Relaxed structures: amorphous SiO2/HfO2 with an oxide layer of 75% Gd and 25% Al

Each slab has the added oxide between SiO2 below and HfO2 above. Learned potentials melted, quenched and relaxed it. DFT then relaxed only its middle, for up to 12 steps.

A slab (Al2Gd6Hf24O108Si24), relaxed in r2SCAN:
164
Lattice="10.5 0 0 0 10.5 0 0 0 29" pbc="T T F"
O 8.869 8.301 5.196
O 10.175 5.834 5.317
O 6.502 7.397 5.443
O 6.655 10.052 5.446
O 0.759 0.532 5.454
O 0.396 3.266 5.499
O 6.299 2.237 5.583
O 8.28 4 5.598
O 0.887 8.255 5.758
Si 7.415 8.677 5.841
Si 10.03 7.358 5.884
Si 9.808 4.388 5.992
O 5.803 4.938 5.995
Si 6.811 3.659 6.189
Si 0.844 1.93 6.304
Si 6.358 0.833 6.427
Si 0.954 9.727 6.439
Si 6.037 6.415 6.639
O 2.39 1.992 6.867
O 4.859 0.7 7.144
O 2.43 9.941 7.107
O 7.738 0.859 7.326
O 4.779 7.23 7.28
O 9.678 7.114 7.447
O 10.222 1.77 7.504
O 7.6 8.695 7.483
O 10.159 9.803 7.461
Si 3.263 0.778 7.578
O 9.866 4.404 7.607
O 6.827 3.411 7.786
O 7.197 6.24 7.797
Si 9.21 0.554 7.973
Si 8.287 7.394 8.216
O 2.878 5.903 8.348
O 1.611 3.676 8.455
O 4.265 3.652 8.605
Si 3.914 7.117 8.624
Si 0.141 4.143 8.948
Si 2.911 4.428 8.975
Si 5.847 3.387 9.073
O 3.484 8.572 9.116
O 3.195 0.641 9.198
O 8.954 0.139 9.525
O 5.977 1.912 9.695
O 0.227 5.591 9.746
O 8.459 7.915 9.744
O 4.759 6.552 9.926
O 10.178 3.084 10.065
Si 3.607 9.847 10.121
O 6.235 4.474 10.2
Si 9.158 9.271 10.403
O 0.244 8.937 10.485
O 2.511 4.665 10.579
O 5.105 10.159 10.752
Si 1.184 5.568 11.044
Si 5.399 1.271 11.072
Si 5.449 5.621 11.073
O 2.635 9.476 11.36
O 3.98 1.872 11.456
O 1.587 6.992 11.647
Si 10.247 3.069 11.705
Si 1.296 8.628 11.678
O 8.594 9.516 11.906
O 8.694 3.089 12.077
O 4.447 4.906 12.145
O 6.42 6.447 12.057
O 6.474 1.553 12.248
O 0.534 4.54 12.151
O 0.674 1.973 12.4
Gd 2.847 3.19 12.531
Si 7.617 2.389 13.071
Gd 6.917 8.263 13.08
O 0.696 9.008 13.113
Hf 9.716 10.32 13.701
O 8.379 1.239 13.9
O 7.111 3.615 13.989
O 5.069 8.676 14.054
O 4.123 3.237 14.236
Gd 5.364 5.129 14.175
O 8.609 8.945 14.591
O 7.15 6.615 14.858
O 0.384 0.502 15.163
O 3.791 6.545 15.181
Si 4.248 8.126 15.322
O 2.732 8.781 15.467
O 9.716 6.406 15.665
Al 8.4 7.57 15.674
Gd 8.285 4.574 15.758
Gd 1.349 6.902 15.794
O 9.925 3.248 15.91
Al 1.63 10.03 16.006
Gd 4.354 2.258 16.109
O 2.6 0.973 16.262
O 2.406 3.711 16.277
O 6.036 3.904 16.425
Hf 0.93 2.246 16.496
O 5.124 8.467 16.678
O 0.548 8.784 16.785
O 8.063 8.295 17.291
O 5.084 0.531 17.731
O 0.381 0.661 17.809
O 1.402 6.027 17.801
O 7.977 0.219 17.996
O 7.761 5.32 17.973
Hf 6.304 9.408 17.952
Hf 2.658 4.448 18.115
O 4.408 5.649 18.135
Hf 9.649 9.504 18.075
Hf 5.986 4.326 18.346
O 4.168 3.042 18.412
O 1.37 2.971 18.468
O 9.799 7.884 19.269
O 6.131 7.95 19.319
O 6.449 2.654 19.387
Hf 4.601 1.337 19.474
Hf 8.131 6.526 19.499
Hf 8.004 1.437 19.634
Hf 0.752 1.487 19.616
Hf 1.03 6.792 19.624
O 2.709 7.901 19.582
O 9.554 2.554 19.68
Hf 4.419 6.924 19.662
O 2.734 0.668 19.943
O 6.199 0.088 20.035
O 9.73 10.481 20.016
O 2.61 5.311 20.071
O 6.244 5.489 20.087
O 9.743 5.529 20.089
O 0.961 1.315 21.681
O 4.465 1.31 21.68
O 7.969 1.314 21.685
O 0.965 6.566 21.693
O 4.467 6.561 21.69
O 7.972 6.563 21.689
O 0.968 4.038 21.889
O 4.464 4.034 21.879
O 7.97 4.037 21.884
O 0.969 9.285 21.881
O 4.47 9.283 21.875
O 7.973 9.286 21.879
Hf 2.717 5.152 22.177
Hf 6.217 5.152 22.17
Hf 9.719 5.155 22.177
Hf 2.719 10.4 22.161
Hf 6.221 10.401 22.164
Hf 9.72 10.405 22.167
Hf 0.966 2.563 23.271
Hf 4.465 2.563 23.266
Hf 7.967 2.565 23.271
Hf 0.97 7.819 23.276
Hf 4.471 7.817 23.271
Hf 7.972 7.817 23.271
O 2.715 1.27 23.632
O 6.216 1.27 23.637
O 9.717 1.272 23.642
O 2.719 6.524 23.647
O 6.222 6.521 23.642
O 2.719 3.711 23.704
O 6.214 3.712 23.694
O 9.716 3.714 23.703
O 9.719 6.525 23.651
O 2.722 8.966 23.694
O 6.22 8.964 23.692
O 9.72 8.968 23.699

A slab (Al2Gd6Hf24O108Si24), relaxed in r2SCAN:
164
Lattice="10.5 0 0 0 10.5 0 0 0 29" pbc="T T F"
O 4.819 0.511 5.279
O 2.461 5.691 5.442
O 5.513 8.206 5.431
O 1.726 8.403 5.546
O 7.354 10.024 5.547
O 10.147 10.12 5.519
O 2.208 0.648 5.607
O 3.628 3.132 5.633
O 5.112 5.533 5.62
O 7.657 6.452 5.584
O 10.402 6.494 5.813
Si 5.764 9.775 5.874
Si 3.611 1.467 5.955
Si 3.704 4.766 6.045
Si 6.106 6.777 6.023
Si 1.202 9.896 6.026
Si 1.471 6.856 6.08
Si 8.765 9.824 6.364
Si 8.962 6.721 6.555
O 8.879 8.307 6.96
O 5.441 9.821 7.481
O 8.666 0.412 7.553
O 3.866 1.414 7.556
O 6.324 6.992 7.628
O 1.096 9.805 7.63
O 8.414 3.063 7.701
O 3.632 4.993 7.666
O 1.766 6.825 7.689
O 8.94 5.704 7.834
Si 5.03 0.634 8.373
O 6.371 1.542 8.423
Si 7.987 1.631 8.35
Si 3.048 6.274 8.511
Si 8.961 4.293 8.631
O 4.09 7.516 8.709
O 0.04 3.918 8.992
Si 5.63 7.155 9.034
Si 1.14 10.473 9.098
O 1.137 1.602 9.167
O 5.697 5.681 9.711
O 8.357 1.426 9.93
O 6.495 8.185 9.898
O 10.41 9.849 9.898
O 2.446 9.977 9.864
O 4.797 0.219 9.97
O 8.048 4.404 9.96
O 2.765 5.81 9.986
Si 0.711 2.901 10.053
Si 6.809 5.106 10.734
O 1.816 3.69 10.885
Si 3.517 10.18 11.038
O 8.951 8.176 11.06
O 10.275 2.457 11.287
Si 7.368 7.952 11.26
Si 2.384 5.134 11.384
Si 10.04 9.303 11.367
Si 8.94 1.597 11.455
O 6 3.969 11.572
O 7.29 6.361 11.62
Gd 5.858 1.468 11.992
O 3.474 8.836 11.96
O 9.418 0.15 12.116
O 3.603 0.927 12.074
O 1.639 6.273 12.205
O 6.801 9.063 12.243
O 7.858 2.143 12.449
O 3.522 4.513 12.351
O 0.69 8.895 12.387
Al 2.09 7.876 12.759
Si 5.035 4.36 12.887
O 4.979 2.896 13.6
O 5.52 5.605 13.662
O 6.053 0.395 13.883
Al 6.955 9.359 13.964
Gd 2.627 2.248 14.107
O 1.962 0.206 14.21
Gd 10.368 0.125 14.413
O 2.693 7.849 14.404
O 8.628 9.1 14.408
Gd 4.046 9.722 14.464
O 0.332 2.275 14.636
O 5.847 8.388 14.838
O 0.312 8.182 15.43
Gd 6.252 2.153 15.458
O 3.888 1.301 15.689
Gd 5.812 6.349 15.658
Si 9.225 8.278 15.706
O 1.885 3.814 15.875
O 8.11 1.077 16.01
O 6.804 4.233 15.961
Si 0.392 3.079 16.055
O 8.249 7.045 16.065
Hf 2.206 7.798 16.37
O 9.655 3.98 16.453
O 3.632 6.115 16.556
O 3.581 9.275 16.551
O 9.088 9.207 17.061
O 0.805 1.973 17.283
Hf 2.898 0.639 17.431
O 1.434 9.54 17.532
Hf 7.922 4.222 17.622
Hf 2.7 4.639 17.586
O 1.326 6.231 17.599
O 6.333 2.218 17.679
O 6.543 6.138 17.799
Hf 7.958 0.657 17.935
O 3.409 2.619 17.939
O 6.742 9.386 17.873
Hf 8.045 7.635 18.097
O 9.016 5.713 18.433
O 8.829 2.617 18.495
O 4.316 0.478 18.817
O 4.212 4.58 18.969
O 9.64 0.402 19.094
O 4.455 7.757 19.12
Hf 0.128 2.22 19.213
Hf 5.102 2.569 19.153
O 9.68 7.924 19.241
Hf 0.273 6.16 19.293
Hf 0.529 9.429 19.256
O 1.17 4.185 19.382
Hf 5.424 6.082 19.438
Hf 5.472 9.429 19.388
O 1.624 0.757 19.603
O 6.673 4.157 19.596
O 6.753 0.713 19.725
O 1.596 7.709 19.743
O 6.916 7.701 19.782
O 3.433 2.462 21.254
O 8.685 2.462 21.272
O 3.428 5.961 21.253
O 8.681 5.966 21.271
O 3.434 9.475 21.255
O 8.689 9.472 21.272
O 0.903 2.462 21.458
O 6.159 2.464 21.464
O 0.9 5.961 21.455
O 6.155 5.966 21.458
O 0.906 9.464 21.46
O 6.16 9.467 21.463
Hf 2.021 0.714 21.74
Hf 2.017 4.212 21.738
Hf 2.015 7.713 21.736
Hf 7.275 0.715 21.757
Hf 7.271 4.215 21.754
Hf 7.27 7.715 21.755
Hf 4.68 2.464 22.845
Hf 4.679 5.964 22.842
Hf 4.683 9.467 22.843
Hf 9.937 2.46 22.855
Hf 9.935 5.96 22.854
Hf 9.939 9.462 22.855
O 3.389 0.719 23.216
O 8.643 0.715 23.233
O 3.386 4.215 23.211
O 8.639 4.213 23.228
O 3.386 7.716 23.206
O 8.64 7.715 23.228
O 0.587 0.711 23.275
O 5.829 0.714 23.277
O 0.582 4.211 23.273
O 5.825 4.217 23.272
O 0.583 7.708 23.27
O 5.825 7.714 23.273

A slab (Al2Gd6Hf24O108Si24), relaxed in r2SCAN:
164
Lattice="10.5 0 0 0 10.5 0 0 0 29" pbc="T T F"
O 3.032 5.545 5.22
O 3.666 2.724 5.296
O 1.016 7.548 5.254
O 10.329 9.98 5.445
O 8.821 7.913 5.521
O 6.169 8.656 5.644
O 4.324 0.111 5.681
O 1.853 0.997 5.827
O 9.912 2.078 5.941
O 6.963 6.157 5.884
Si 2.386 6.914 5.901
O 3.54 8.05 5.882
Si 10.304 8.427 5.923
Si 3.625 4.202 5.986
Si 3.38 1.358 6.148
Si 7.364 7.682 6.188
Si 4.714 9.126 6.226
Si 0.332 0.782 6.263
O 7.902 3.769 6.373
O 5.187 4.408 6.353
O 10.488 4.592 6.665
Si 6.7 4.818 6.73
Si 9.413 3.357 6.808
O 2.556 3.998 7.209
O 1.871 6.428 7.385
Si 1.29 4.928 7.621
O 10.494 8.426 7.553
O 3.558 1.579 7.755
O 7.48 7.823 7.787
O 4.841 9.188 7.827
O 0.295 0.471 7.867
O 6.757 5.049 8.342
O 9.469 2.91 8.369
Si 10.331 9.633 8.642
O 4.723 3.605 8.969
Si 4.16 2.039 9.149
O 0.88 4.492 9.135
Si 7.778 8.47 9.226
O 8.788 9.807 9.159
Si 5.048 9.774 9.319
O 5.353 0.893 9.437
Si 6.111 4.266 9.612
Si 10.019 3.743 9.707
O 1.031 9.699 9.763
O 6.408 9.053 9.871
O 2.902 1.501 10.127
O 7.004 3.056 10.146
O 8.673 7.503 10.111
O 3.672 9.509 10.149
O 9.128 4.981 10.296
Si 2.346 10.451 10.421
O 5.662 5.322 10.72
O 10.039 2.625 10.876
Gd 8.052 1.466 11.051
Si 9.312 6.377 11.104
O 0.428 6.607 11.306
O 1.939 10.422 11.97
O 3.167 5.959 12.115
Al 4.847 5.255 12.212
Si 1.511 5.943 12.366
O 8.435 6.563 12.456
O 9.51 0.666 12.585
O 5.966 9.021 12.65
O 1.028 4.464 12.698
O 8.069 3.098 12.819
O 6.241 1.313 12.99
O 5.324 3.779 13.138
Gd 10.301 2.842 13.249
O 5.534 6.337 13.42
Si 6.62 2.842 13.464
Hf 7.14 7.61 13.551
Si 1.843 10.377 13.559
O 1.432 6.961 13.665
Gd 3.698 7.452 14.032
O 8.384 9.151 14.034
O 3.321 9.829 14.022
Hf 5.359 10.264 13.977
Si 9.481 10.31 13.958
O 1.647 1.405 14.094
O 0.505 9.659 14.13
O 5.523 8.445 15.043
O 9.168 1.007 15.089
O 6.766 2.922 15.135
O 3.134 5.53 15.088
O 9.93 5.356 15.289
O 3.679 2.31 15.39
Gd 4.703 4.137 15.549
O 7.57 6.982 15.508
Si 2.114 1.993 15.599
O 1.039 3.214 15.637
Hf 1.358 6.257 15.592
O 6.395 0.108 15.678
Si 8.932 6.358 16.102
O 2.466 7.881 16.06
Hf 7.636 1.473 16.314
O 10.003 7.567 16.483
O 1.964 0.99 16.874
Hf 6.37 8.729 16.869
Gd 10.252 3.824 17.343
O 8.558 5.409 17.395
O 1.292 5.496 17.509
O 4.968 7.48 17.505
O 8.173 10.183 17.52
O 4.093 4.273 17.644
O 4.8 9.939 17.604
Hf 3.134 8.723 17.726
O 8.859 2.2 17.82
Hf 9.746 8.896 18.016
O 1.164 9.414 17.97
O 6.425 1.69 18.178
O 7.747 7.813 18.24
O 1.179 2.806 18.643
Al 2.816 3.537 18.613
Hf 1.558 0.822 18.897
Gd 4.701 5.932 19.018
Hf 4.916 0.72 19.142
O 3.424 2.006 19.141
O 2.828 7.381 19.108
Hf 8.134 0.93 19.226
Hf 8.335 6.175 19.271
Hf 1.202 6.263 19.342
O 10.083 7.51 19.382
O 9.975 0.015 19.534
O 3.096 10.093 19.59
O 10.008 4.955 19.679
O 6.678 5.161 19.714
O 2.795 4.849 19.792
O 6.601 10.229 19.81
O 1.292 0.919 21.369
O 4.799 0.921 21.364
O 8.302 0.916 21.373
O 1.288 6.167 21.369
O 4.797 6.166 21.365
O 8.293 6.166 21.369
O 4.8 8.896 21.549
O 1.292 3.642 21.558
O 4.795 3.645 21.558
O 8.293 3.638 21.558
O 1.296 8.895 21.56
O 8.302 8.891 21.56
Hf 3.049 10.014 21.847
Hf 6.553 10.014 21.847
Hf 3.043 4.763 21.851
Hf 6.546 4.763 21.852
Hf 10.041 4.761 21.851
Hf 10.049 10.014 21.858
Hf 1.294 2.178 22.95
Hf 4.796 2.179 22.947
Hf 1.293 7.428 22.949
Hf 4.796 7.431 22.942
Hf 8.294 2.178 22.953
Hf 8.295 7.426 22.951
O 3.05 0.89 23.314
O 6.547 0.89 23.316
O 10.049 0.889 23.33
O 3.044 6.142 23.315
O 6.546 6.141 23.321
O 10.043 6.137 23.321
O 3.043 3.331 23.378
O 6.544 3.332 23.382
O 10.043 3.33 23.378
O 3.049 8.581 23.372
O 6.544 8.582 23.372
O 10.046 8.579 23.385

A slab (Al2Gd6Hf24O108Si24), relaxed in r2SCAN:
164
Lattice="10.5 0 0 0 10.5 0 0 0 29" pbc="T T F"
O 9.397 2.346 5.225
O 8.346 4.826 5.232
O 0.727 4.237 5.259
Si 9.644 3.925 5.627
O 1.41 1.772 5.695
O 10.32 10.194 5.716
O 6.551 6.678 5.839
O 3.377 3.662 5.903
Si 10.37 1.303 6.011
Si 1.814 3.294 6.105
O 2.364 9.515 6.22
Si 7.235 5.285 6.349
O 4.699 8.564 6.444
O 6.019 4.172 6.494
Si 0.819 9.331 6.671
O 4.219 6.012 6.764
Si 5.361 7.169 6.831
Si 4.443 4.417 6.886
O 0.429 7.787 6.999
O 9.6 4.135 7.214
Si 3.451 9.07 7.348
O 9.992 1.498 7.593
O 1.483 3.366 7.703
O 7.773 5.666 7.858
O 2.749 7.837 8.186
O 0.869 9.965 8.171
Si 0.24 4.218 8.333
Si 1.226 7.245 8.348
O 4.112 3.984 8.411
O 0.948 5.666 8.444
O 5.928 7.349 8.359
O 4.053 10.207 8.351
Si 10.428 0.563 8.846
Si 7.257 6.693 9
O 6.558 0.994 9.179
O 8.404 7.774 9.216
Si 4.976 0.492 9.423
O 9.381 10.064 9.602
O 10.119 3.824 9.725
O 0.495 7.854 9.69
O 4.285 1.887 9.831
Si 3.788 3.422 9.906
O 0.653 1.434 9.99
O 7.049 3.505 10.131
Si 9.551 8.505 10.067
Si 7.217 1.92 10.377
O 6.924 6.033 10.433
Si 10.217 2.554 10.695
O 5.056 9.992 10.704
O 8.786 1.813 10.756
O 2.394 3.192 10.763
O 4.495 4.569 10.855
Si 7.334 4.693 11.231
O 6.46 1.453 11.742
O 9.291 8.339 11.662
O 8.769 4.86 11.896
Si 5.849 10.477 12.026
O 0.235 3.085 12.139
Si 2.179 3.342 12.415
Si 4.789 4.448 12.445
O 7.046 9.447 12.375
O 6.398 4.304 12.528
O 2.043 4.952 12.589
Si 8.581 9.163 12.886
O 3.879 3.194 12.957
O 4.733 0.125 13.222
Al 9.707 4.242 13.189
O 9.573 10.342 13.298
O 4.58 5.675 13.551
O 1.78 2.404 13.75
Al 1.796 5.696 14.095
O 0.047 5.423 14.226
O 8.43 8.216 14.248
O 8.983 3.116 14.298
O 6.912 0.528 14.593
Gd 10.363 1.339 14.567
Si 5.425 0.014 14.688
O 1.822 7.338 14.762
Si 4.475 5.169 15.109
O 5.161 8.959 15.107
O 2.849 4.866 15.297
Gd 10.12 7.269 15.336
Gd 3.177 2.447 15.45
Gd 7.228 2.508 15.452
O 5.205 3.779 15.457
O 4.738 0.885 15.883
Gd 6.915 7.937 15.929
O 1.612 0.852 16.035
Gd 3.301 8.288 15.999
O 4.975 6.399 16.078
O 8.834 1.164 16.186
O 8.433 6.307 16.245
O 6.841 9.738 17.608
O 0.176 7.206 17.683
O 3.366 9.781 17.717
O 3.369 1.897 17.84
O 6.758 1.852 17.786
O 10.333 9.833 17.751
O 6.825 4.598 17.857
O 10.374 4.695 17.932
O 3.235 7.156 17.902
Hf 1.536 0.585 18.041
Hf 8.676 0.59 18.04
O 3.33 4.65 17.955
O 6.738 7.116 18.025
Hf 5.08 0.576 18.058
O 10.414 1.857 18.062
Hf 8.553 5.723 18.163
Hf 5.095 5.735 18.27
Hf 1.605 5.747 18.35
Hf 10.367 8.459 19.313
Hf 6.843 3.146 19.386
Hf 3.341 3.163 19.43
Hf 10.34 3.228 19.449
Hf 3.339 8.497 19.441
Hf 6.862 8.531 19.422
O 8.595 9.54 19.535
O 1.602 9.554 19.536
O 5.11 9.594 19.526
O 8.561 4.257 19.633
O 1.598 4.305 19.746
O 5.116 4.277 19.678
O 5.089 1.742 19.792
O 1.697 1.775 19.842
O 8.52 1.761 19.803
O 8.702 7.024 19.751
O 1.58 7.028 19.892
O 5.003 7.025 19.861
O 3.349 2.916 21.497
O 6.85 2.918 21.498
O 10.344 2.92 21.499
O 3.349 8.168 21.509
O 6.85 8.17 21.511
O 10.342 8.171 21.511
O 3.351 0.389 21.695
O 6.852 0.39 21.698
O 10.35 0.391 21.698
O 3.352 5.643 21.701
O 6.853 5.643 21.703
O 10.352 5.644 21.705
Hf 1.601 1.505 21.98
Hf 5.103 1.504 21.98
Hf 8.6 1.508 21.983
Hf 1.601 6.757 21.994
Hf 5.103 6.756 21.994
Hf 8.601 6.761 21.998
Hf 3.352 4.167 23.083
Hf 6.852 4.167 23.086
Hf 10.351 4.168 23.086
Hf 3.351 9.423 23.09
Hf 6.851 9.422 23.092
Hf 10.35 9.424 23.093
O 1.602 0.07 23.511
O 5.1 0.07 23.512
O 8.601 0.071 23.514
O 1.6 2.874 23.451
O 5.101 2.873 23.452
O 8.6 2.875 23.458
O 1.605 5.315 23.517
O 5.101 5.314 23.516
O 8.603 5.316 23.518
O 1.598 8.128 23.465
O 5.1 8.127 23.466
O 8.598 8.128 23.473

A slab (Al2Gd6Hf24O108Si24), relaxed in r2SCAN:
164
Lattice="10.5 0 0 0 10.5 0 0 0 29" pbc="T T F"
O 9.19 0.723 5.136
O 6.332 1.3 5.115
O 3.861 0.31 5.278
O 1.359 10.039 5.362
O 3.289 8.157 5.542
O 3.444 5.372 5.694
Si 7.74 1.018 5.889
Si 2.856 9.693 5.924
Si 10.483 0.13 6.007
Si 4.929 1.329 5.969
O 4.402 2.863 6.049
Si 3.821 6.833 6.321
O 5.456 6.79 6.338
Si 3.469 4.04 6.644
O 7.414 4.981 6.608
O 1.947 3.514 6.694
O 8.003 7.577 6.704
O 7.447 10.14 6.671
O 9.841 3.925 6.842
O 0.426 1.409 6.877
O 7.867 2.301 6.876
O 9.927 9.384 6.88
Si 6.879 6.454 7.033
Si 0.567 2.962 7.268
Si 8.284 3.799 7.304
Si 8.409 9.022 7.309
O 5.157 0.792 7.502
O 3.045 9.826 7.555
O 3.082 6.84 7.799
O 3.98 4.497 8.149
O 5.314 8.679 8.322
Si 4.472 10.071 8.328
O 6.716 6.516 8.652
O 0.556 2.949 8.886
O 8.104 3.951 8.896
O 8.279 9.181 8.901
Si 3.2 5.703 8.956
Si 6.737 8.161 9.191
O 1.663 5.318 9.316
O 4.076 0.172 9.772
Si 0.809 4.125 10.003
O 4.091 5.843 10.302
Si 8.335 4.17 10.479
O 9.893 4.686 10.577
O 6.448 8.221 10.734
O 7.058 4.951 11.092
O 1.779 3.618 11.226
Si 3.452 10.183 11.183
O 3.175 8.622 11.266
O 8.301 2.771 11.385
Gd 5.111 4.085 11.509
O 2.132 0.511 11.598
Gd 4.789 7.402 11.77
O 4.692 0.063 12.202
O 7.409 10.437 12.22
O 10.119 0.053 12.393
Si 2.078 3.246 12.777
Si 1.106 0.536 12.864
O 3.673 2.862 12.92
Si 7.96 2.948 12.973
O 4.333 5.602 13.04
Si 6.02 10.255 13.025
Si 8.725 0.1 13.181
O 6.34 3.079 13.184
O 1.041 2.125 13.267
O 8.851 4.146 13.558
O 5.936 8.693 13.617
O 8.5 1.627 13.826
O 1.968 4.572 13.76
O 1.57 10.2 14.131
Si 3.372 5.207 14.279
O 5.964 0.658 14.372
O 8.544 9.694 14.491
Hf 4.905 2.406 14.759
O 9.918 6.103 14.98
Si 8.97 4.753 15.067
O 3.878 9.158 15.149
Si 5.336 8.624 15.193
O 4.24 4.304 15.333
O 3.047 6.366 15.415
O 7.566 5.392 15.487
O 5.617 7.06 15.506
Gd 8.07 7.511 15.508
Al 2.663 10.37 15.47
O 3.393 1.472 15.58
Gd 7.672 0.828 16.007
O 9.563 3.647 16.097
O 6.254 2.568 16.235
Gd 0.983 6.974 16.156
O 6.411 9.271 16.264
Al 4.562 6.071 16.472
O 9.835 8.377 16.489
O 1.946 9.554 16.86
O 0.927 5.111 17.687
O 4.811 4.892 17.766
O 4.352 7.34 17.883
O 8.148 2.129 17.981
O 0.905 2.323 18.023
Gd 2.811 3.502 17.96
Hf 9.795 3.667 18.082
O 7.984 4.672 18.128
O 7.891 7.448 18.068
O 8.012 10.03 18.056
O 4.609 2.262 18.232
Hf 6.354 3.436 18.215
O 4.577 9.925 18.218
O 1.044 7.688 18.346
Hf 9.616 8.679 18.396
Hf 2.876 8.83 18.427
Hf 6.304 8.905 18.447
O 10.041 10.342 19.457
Hf 4.514 0.927 19.638
Hf 8.117 0.965 19.619
O 2.799 5.048 19.59
Hf 7.981 6.042 19.616
Hf 1.063 6.113 19.609
Hf 4.543 6.108 19.619
O 2.589 10.368 19.649
Hf 1.029 1.2 19.668
O 9.849 5.032 19.712
O 6.214 4.987 19.847
O 6.354 10.325 19.88
O 6.432 2.318 20.001
O 6.176 7.566 20.014
O 2.768 2.332 20.069
O 9.747 2.337 20.08
O 9.645 7.524 20.077
O 2.881 7.554 20.108
O 1.03 1.163 21.721
O 4.526 1.163 21.722
O 8.029 1.163 21.722
O 1.03 6.413 21.725
O 4.527 6.412 21.726
O 8.026 6.415 21.726
O 1.027 3.684 21.913
O 4.528 3.685 21.918
O 8.028 3.685 21.916
O 1.028 8.934 21.916
O 4.531 8.937 21.915
O 8.027 8.934 21.919
Hf 2.777 2.567 22.206
Hf 6.277 2.568 22.206
Hf 9.778 2.567 22.206
Hf 2.779 7.817 22.209
Hf 6.276 7.816 22.212
Hf 9.778 7.817 22.21
Hf 1.028 5.15 23.304
Hf 4.527 5.151 23.307
Hf 8.028 5.151 23.305
Hf 1.028 10.402 23.302
Hf 4.529 10.402 23.304
Hf 8.028 10.4 23.305
O 2.776 1.191 23.679
O 6.279 1.185 23.674
O 9.778 1.187 23.675
O 2.775 3.999 23.733
O 6.279 3.996 23.735
O 9.778 3.997 23.733
O 2.778 6.441 23.681
O 6.275 6.436 23.681
O 9.778 6.438 23.679
O 6.277 9.245 23.74
O 9.779 9.247 23.737
O 2.779 9.251 23.732

A slab (Al2Gd6Hf24O108Si24), relaxed in r2SCAN:
164
Lattice="10.5 0 0 0 10.5 0 0 0 29" pbc="T T F"
O 3.067 4.83 5.247
O 4.667 7.1 5.315
O 5.625 4.54 5.367
O 2.52 8.545 5.442
O 5.421 1.825 5.628
O 1.335 2.779 5.656
O 0.708 10.421 5.699
Si 4.436 5.567 5.761
O 0.04 7.7 5.777
O 4.965 9.688 5.76
O 9.241 5.176 5.887
O 3.071 0.876 6.148
O 7.597 3.036 6.126
Si 4.02 8.399 6.051
Si 5.995 3.208 6.232
Si 1.106 8.886 6.159
Si 1.522 1.25 6.262
Si 2.011 4.146 6.289
Si 4.64 0.647 6.393
Si 10.241 6.297 6.555
O 1.077 5.396 6.743
Si 8.636 4.002 6.857
O 4.352 5.691 7.382
O 9.753 3.099 7.598
O 2.792 3.655 7.642
O 3.855 8.33 7.681
O 1.115 1.322 7.807
O 5.402 3.393 7.756
O 1.316 8.785 7.786
O 5.012 0.699 7.977
O 7.817 4.798 8.013
O 9.558 6.74 7.974
Si 4.153 4.334 8.241
O 8.588 9.133 8.459
Si 10.461 2.067 8.615
Si 2.661 8.774 8.703
Si 8.626 5.834 8.943
O 9.431 0.964 9.217
O 5.932 9.089 9.382
Si 4.962 10.41 9.362
Si 7.45 8.561 9.54
O 3.369 9.998 9.537
O 7.566 6.941 9.581
Si 9.362 9.933 9.688
O 4.076 4.408 9.832
O 2.221 7.75 9.895
O 0.525 2.765 9.954
O 9.375 5.123 10.155
O 0.298 9.487 10.345
O 5.424 0.993 10.439
O 8.209 9.42 10.753
Si 1.163 8.271 11.011
O 0.19 7.052 11.44
Si 0.595 2.855 11.565
Si 10.025 5.583 11.565
Gd 3.78 3.817 11.836
O 0.639 4.454 11.891
Si 5.857 1.273 11.992
O 2.028 2.332 12.063
O 6.882 2.494 12.152
O 1.99 8.772 12.336
O 9.898 2.102 12.389
O 6.273 10.323 12.558
O 4.446 1.766 12.665
O 8.93 5.579 12.739
O 3.04 5.744 13.123
O 5.431 4.871 13.316
O 7.707 8.175 13.294
Gd 2.668 0.595 13.39
Gd 7.446 4.032 13.545
Si 7.216 9.659 13.724
O 8.526 0.185 13.762
Si 9.627 1.341 13.836
Hf 2.404 7.551 13.944
Si 4.178 5.315 14.262
Hf 9.07 7.13 14.327
O 0.574 0.883 14.418
O 0.604 7.174 14.356
O 8.963 2.552 14.793
O 3.028 9.237 14.796
O 3.724 3.957 15.007
O 6.173 9.678 14.985
O 4.247 6.648 15.168
O 3.405 1.242 15.406
O 6.492 2.696 15.385
O 8.301 5.601 15.402
O 8.825 8.526 15.587
Si 7.932 2.352 16.125
Hf 4.533 9.931 16.08
Hf 4.636 2.735 16.322
Gd 1.331 0.677 16.651
O 8.238 0.982 16.836
Al 9.001 5.219 17.055
Gd 5.704 6.545 17.136
O 5.304 0.941 17.23
O 8.127 3.594 17.173
Al 9.33 8.384 17.195
O 10.024 6.72 17.285
O 5.231 4.362 17.381
O 4.78 8.509 17.42
O 0.201 9.45 17.49
O 3.088 10.306 17.64
O 0.068 4.398 17.832
O 3.463 2.707 18.151
O 7.842 8.655 18.168
O 7.653 5.821 18.256
O 3.889 6.308 18.473
O 0.88 1.487 18.597
Gd 7.542 0.438 18.852
Hf 4.127 0.941 18.984
Hf 0.514 6.194 19.045
Hf 4.023 4.464 19.111
O 6.06 2.268 19.242
Hf 7.355 3.74 19.233
O 1.887 7.719 19.224
Hf 3.967 8.257 19.284
Hf 0.15 3.106 19.383
Hf 0.629 9.444 19.438
O 8.839 2.39 19.458
O 5.788 7.486 19.638
O 9.796 7.67 19.627
Hf 7.724 7.377 19.677
O 2.019 4.766 19.787
O 5.443 10.15 19.772
O 9.369 10.243 19.945
O 5.791 4.851 19.965
O 9.411 4.98 19.95
O 2.519 10.203 19.951
O 0.535 3.581 21.492
O 4.032 3.579 21.494
O 7.532 3.58 21.492
O 0.534 8.831 21.491
O 4.032 8.829 21.492
O 7.534 8.83 21.489
O 0.535 0.858 21.685
O 4.035 0.857 21.686
O 7.534 0.857 21.685
O 0.535 6.107 21.686
O 4.034 6.106 21.689
O 7.535 6.106 21.685
Hf 2.283 4.993 21.978
Hf 5.784 4.993 21.977
Hf 9.285 4.994 21.976
Hf 2.284 10.244 21.976
Hf 5.783 10.244 21.974
Hf 9.284 10.245 21.974
Hf 0.535 2.329 23.075
Hf 4.035 2.329 23.076
Hf 7.534 2.329 23.076
Hf 0.534 7.581 23.076
Hf 4.035 7.579 23.076
Hf 7.535 7.58 23.073
O 9.284 3.623 23.448
O 2.282 8.874 23.449
O 5.785 8.875 23.448
O 9.283 8.874 23.446
O 2.285 1.182 23.5
O 5.784 1.184 23.5
O 9.284 1.182 23.499
O 2.281 3.624 23.452
O 5.784 3.625 23.451
O 2.284 6.433 23.501
O 5.786 6.435 23.499
O 9.284 6.433 23.5
